Relaxed point defects in Ti2CS (P63/mmc)

Each is one defect in a periodic cell, named by the atoms that it adds and removes. Nearby atoms may have rearranged, and its site needn't be the most stable one. Unless it was free, the lattice is the bulk crystal's, which may come from another functional.

One C vacancy (C17S18Ti36), relaxed in r2SCAN:
71
Lattice="-9.6085 0 0 4.8043 -8.3212 0 0 0 11.2218" pbc="T T T"
C -3.203 -5.547 0
C 3.203 -5.547 0
C -4.804 -2.774 0.012
C -1.601 -2.774 0
C 1.601 -2.774 0
C -6.406 0 0
C -3.203 0 0
Ti 0 -7.403 1.108
Ti -4.804 -4.647 1.111
Ti -1.607 -4.62 1.108
Ti 1.607 -4.62 1.108
Ti -6.427 -1.837 1.111
Ti -3.182 -1.837 1.111
Ti -3.144 -7.363 1.159
Ti 3.144 -7.363 1.159
Ti 0 -1.917 1.159
S -4.804 -6.486 2.79
S -1.599 -6.471 2.795
S 1.599 -6.471 2.795
S -6.407 -3.699 2.81
S -3.202 -3.699 2.81
S 0 -3.701 2.795
S -8.019 -0.918 2.79
S -4.804 -0.924 2.81
S -1.59 -0.918 2.79
Ti -3.208 -7.4 4.501
Ti 0 -7.404 4.5
Ti 3.208 -7.4 4.501
Ti -4.804 -4.623 4.505
Ti -1.608 -4.619 4.5
Ti 1.608 -4.619 4.5
Ti -6.406 -1.849 4.505
Ti -3.203 -1.849 4.505
Ti 0 -1.843 4.501
C -3.204 -5.55 5.611
C 0 -5.547 5.6
C 3.204 -5.55 5.611
C -4.804 -2.774 5.622
C -1.6 -2.771 5.611
C 1.6 -2.771 5.611
C -6.408 0 5.611
C -3.2 0 5.611
C 0 0 5.611
Ti -4.804 -6.478 6.721
Ti -1.601 -6.472 6.716
Ti 1.601 -6.472 6.716
Ti -6.412 -3.702 6.722
Ti -3.196 -3.702 6.722
Ti 0 -3.698 6.716
Ti -8.012 -0.922 6.721
Ti -4.804 -0.917 6.722
Ti -1.596 -0.922 6.721
S -3.215 -7.403 8.432
S 0 -7.398 8.412
S 3.215 -7.403 8.432
S -4.804 -4.621 8.427
S -1.602 -4.622 8.412
S 1.602 -4.622 8.412
S -6.404 -1.85 8.427
S -3.205 -1.85 8.427
S 0 -1.836 8.432
Ti -1.622 -6.484 10.11
Ti 1.622 -6.484 10.11
Ti -4.804 -6.404 10.063
Ti -6.411 -3.701 10.114
Ti -3.197 -3.701 10.114
Ti 0 -3.674 10.11
Ti -7.948 -0.958 10.063
Ti -1.66 -0.958 10.063
Ti -4.804 -0.918 10.114
C 0 -5.547 11.209
